Relaxed structures: P-3m1 MgBr2(0001) on P-3m1 CaZn2P2(0001)

7 cells of MgBr2(0001) on 7 of CaZn2P2(0001), with [5-1-40] along [5-4-10]; the film is strained by +4.7% and +4.7% in the plane and −3.1% along its normal. The learned potential PET-MAD placed the film on the substrate, for up to three pairs of terminations. DFT then relaxed up to 6 Å on each side of the interface, with the rest of the substrate held and the rest of the film rigid, and the same atoms of each slab alone.

The interface (42 Br, 28 Ca, 21 Mg, 56 P and 56 Zn atoms), relaxed in r2SCAN+rVV10:
203
Lattice="-2.0019 10.402 0 -8.0074 -6.9347 0 0 0 56" pbc="T T F"
Zn -8.009 -2.311 6.517
Zn -4.005 -2.311 6.517
Zn -6.007 1.157 6.517
Zn -2.003 1.157 6.517
Zn -8.009 4.624 6.517
Zn -4.005 4.624 6.517
Zn -2.003 8.091 6.517
P -8.01 -4.623 6.874
P -6.008 -1.156 6.874
P -2.005 -1.156 6.874
P -8.01 2.311 6.874
P -4.006 2.312 6.874
P -6.008 5.779 6.874
P -2.005 5.779 6.874
Ca -6.006 -3.468 8.786
Ca -8.008 0 8.786
Ca -4.005 0 8.786
Ca -0.001 0 8.786
Ca -6.006 3.467 8.786
Ca -2.003 3.467 8.786
Ca -4.005 6.935 8.786
P -8.008 -2.312 10.556
P -4.004 -2.312 10.556
P -6.006 1.155 10.556
P -2.002 1.155 10.556
P -8.008 4.622 10.556
P -4.004 4.622 10.556
P -2.002 8.09 10.556
Zn -8.007 -4.623 11.253
Zn -6.006 -1.156 11.253
Zn -2.002 -1.156 11.253
Zn -8.007 2.311 11.253
Zn -4.004 2.312 11.253
Zn -6.006 5.779 11.253
Zn -2.002 5.779 11.253
Zn -8.007 -2.312 13.061
Zn -4.004 -2.312 13.061
Zn -6.006 1.156 13.061
Zn -2.002 1.156 13.061
Zn -8.007 4.623 13.061
Zn -4.004 4.623 13.061
Zn -2.002 8.09 13.061
P -8.007 -4.623 13.765
P -6.006 -1.156 13.765
P -2.002 -1.156 13.765
P -8.007 2.311 13.765
P -4.004 2.312 13.765
P -6.006 5.779 13.765
P -2.002 5.779 13.765
Ca -6.006 -3.467 15.552
Ca -8.007 0 15.552
Ca -4.004 0 15.552
Ca 0 0 15.552
Ca -6.006 3.467 15.552
Ca -2.002 3.467 15.552
Ca -4.004 6.935 15.552
P -8.007 -2.312 17.339
P -4.004 -2.312 17.339
P -6.006 1.156 17.339
P -2.002 1.156 17.339
P -8.007 4.623 17.339
P -4.004 4.623 17.339
P -2.002 8.09 17.339
Zn -8.007 -4.623 18.043
Zn -6.006 -1.156 18.043
Zn -2.002 -1.156 18.043
Zn -8.007 2.311 18.043
Zn -4.004 2.312 18.043
Zn -6.006 5.779 18.043
Zn -2.002 5.779 18.043
Zn -8.007 -2.312 19.851
Zn -4.004 -2.312 19.851
Zn -6.006 1.156 19.851
Zn -2.002 1.156 19.851
Zn -8.007 4.623 19.851
Zn -4.004 4.623 19.851
Zn -2.002 8.09 19.851
P -8.007 -4.623 20.556
P -6.006 -1.156 20.556
P -2.002 -1.156 20.556
P -8.007 2.311 20.556
P -4.004 2.312 20.556
P -6.006 5.779 20.556
P -2.002 5.779 20.556
Ca -6.006 -3.467 22.342
Ca -8.007 0 22.342
Ca -4.004 0 22.342
Ca 0 0 22.342
Ca -6.006 3.467 22.342
Ca -2.002 3.467 22.342
Ca -4.004 6.935 22.342
P -8.007 -2.312 24.129
P -4.004 -2.312 24.129
P -6.006 1.156 24.129
P -2.002 1.156 24.129
P -8.007 4.623 24.129
P -4.004 4.623 24.129
P -2.002 8.09 24.129
Zn -8.007 -4.623 24.833
Zn -6.006 -1.156 24.833
Zn -2.002 -1.156 24.833
Zn -8.007 2.311 24.833
Zn -4.004 2.312 24.833
Zn -6.006 5.779 24.833
Zn -2.002 5.779 24.833
Zn -8.007 -2.312 26.641
Zn -4.004 -2.312 26.641
Zn -6.006 1.156 26.641
Zn -2.002 1.156 26.641
Zn -8.007 4.623 26.641
Zn -4.004 4.623 26.641
Zn -2.002 8.09 26.641
P -8.007 -4.625 27.339
P -6.005 -1.156 27.341
P -2 -1.155 27.339
P -8.009 2.312 27.339
P -4.004 2.311 27.34
P -6.005 5.779 27.34
P -2.001 5.778 27.34
Ca -6.009 -3.47 29.114
Ca -8.007 0.002 29.113
Ca -4.001 -0.003 29.114
Ca 0 0 29.126
Ca -6.014 3.465 29.112
Ca -1.997 3.459 29.112
Ca -4.001 6.941 29.111
P -8.006 -2.32 31.006
P -3.998 -2.306 31.003
P -2.011 1.146 31.008
P -6.014 1.155 31.007
P -8.012 4.634 31.006
P -4.006 4.621 30.963
P -1.99 8.086 31.004
Zn -8.016 -4.627 31.402
Zn -6.005 -1.158 31.368
Zn -1.994 -1.164 31.398
Zn -8.005 2.319 31.398
Zn -4.008 2.308 31.361
Zn -6.004 5.782 31.358
Zn -1.999 5.773 31.358
Br -5.092 -3.3 34.591
Br -8.242 -0.785 34.588
Br -4.494 0.689 34.587
Br -0.767 2.189 34.573
Br -7.656 3.127 34.578
Br -3.938 4.65 34.646
Br -3.403 8.624 34.578
Mg -7.367 -2.946 36.012
Mg -3.659 -1.458 36.015
Mg -6.802 1.01 36.013
Mg -3.083 2.499 36.042
Mg -9.947 3.491 36.001
Mg -6.23 4.978 36.047
Mg -2.509 6.464 36.045
Br -5.942 -1.131 37.447
Br -6.515 -5.115 37.452
Br -2.21 0.368 37.451
Br -9.108 1.353 37.452
Br -5.385 2.818 37.467
Br -1.633 4.309 37.465
Br -4.803 6.812 37.468
Br -5.083 -3.276 40.658
Br -8.229 -0.8 40.658
Br -4.511 0.686 40.658
Br -0.793 2.172 40.658
Br -7.657 3.163 40.658
Br -3.939 4.649 40.658
Br -3.367 8.612 40.658
Mg -7.37 -2.946 42.09
Mg -3.653 -1.46 42.09
Mg -6.798 1.017 42.09
Mg -3.081 2.503 42.09
Mg -9.944 3.494 42.09
Mg -6.226 4.98 42.09
Mg -2.509 6.466 42.09
Br -6.514 -5.093 43.523
Br -5.942 -1.13 43.523
Br -2.224 0.356 43.523
Br -9.088 1.347 43.523
Br -5.37 2.833 43.523
Br -1.652 4.319 43.523
Br -4.798 6.795 43.523
Br -5.086 -3.276 46.718
Br -8.232 -0.8 46.718
Br -4.514 0.686 46.718
Br -0.796 2.172 46.718
Br -7.66 3.163 46.718
Br -3.942 4.649 46.718
Br -3.37 8.612 46.718
Mg -7.376 -2.945 48.15
Mg -3.659 -1.459 48.15
Mg -6.804 1.018 48.15
Mg -3.086 2.504 48.15
Mg -9.95 3.494 48.15
Mg -6.232 4.98 48.15
Mg -2.514 6.466 48.15
Br -6.518 -5.093 49.59
Br -5.946 -1.13 49.59
Br -2.228 0.356 49.59
Br -9.091 1.347 49.59
Br -5.374 2.833 49.59
Br -1.656 4.319 49.59
Br -4.802 6.795 49.59

The strained slab of P-3m1 MgBr2(0001) alone (42 Br and 21 Mg atoms), relaxed in r2SCAN+rVV10:
63
Lattice="-2.0019 10.402 0 -8.0074 -6.9347 0 0 0 28.8" pbc="T T F"
Br -5.078 -3.276 6.888
Br -8.223 -0.799 6.888
Br -4.506 0.687 6.888
Br -0.788 2.173 6.888
Br -7.652 3.163 6.888
Br -3.934 4.65 6.888
Br -3.362 8.612 6.888
Mg -7.366 -2.943 8.329
Mg -3.648 -1.457 8.329
Mg -6.794 1.019 8.329
Mg -3.076 2.505 8.329
Mg -9.94 3.496 8.329
Mg -6.222 4.982 8.329
Mg -2.504 6.468 8.329
Br -6.507 -5.092 9.762
Br -5.935 -1.13 9.762
Br -2.217 0.356 9.762
Br -9.081 1.347 9.762
Br -5.363 2.833 9.762
Br -1.646 4.319 9.762
Br -4.791 6.796 9.762
Br -5.076 -3.276 12.979
Br -8.222 -0.799 12.979
Br -4.504 0.687 12.979
Br -0.787 2.173 12.979
Br -7.65 3.163 12.979
Br -3.932 4.65 12.979
Br -3.36 8.612 12.979
Mg -7.364 -2.945 14.411
Mg -3.646 -1.459 14.411
Mg -6.792 1.017 14.411
Mg -3.074 2.503 14.411
Mg -9.937 3.494 14.411
Mg -6.22 4.98 14.411
Mg -2.502 6.466 14.411
Br -6.507 -5.092 15.845
Br -5.935 -1.13 15.845
Br -2.217 0.357 15.845
Br -9.081 1.347 15.845
Br -5.363 2.833 15.845
Br -1.645 4.319 15.845
Br -4.791 6.796 15.845
Br -5.079 -3.276 19.04
Br -8.225 -0.799 19.04
Br -4.507 0.687 19.04
Br -0.789 2.173 19.04
Br -7.653 3.164 19.04
Br -3.935 4.65 19.04
Br -3.363 8.612 19.04
Mg -7.369 -2.945 20.472
Mg -3.652 -1.459 20.472
Mg -6.797 1.018 20.472
Mg -3.08 2.504 20.472
Mg -9.943 3.495 20.472
Mg -6.225 4.981 20.472
Mg -2.508 6.467 20.472
Br -6.511 -5.092 21.912
Br -5.939 -1.129 21.912
Br -2.221 0.356 21.912
Br -9.085 1.347 21.912
Br -5.367 2.833 21.912
Br -1.649 4.319 21.912
Br -4.795 6.796 21.912
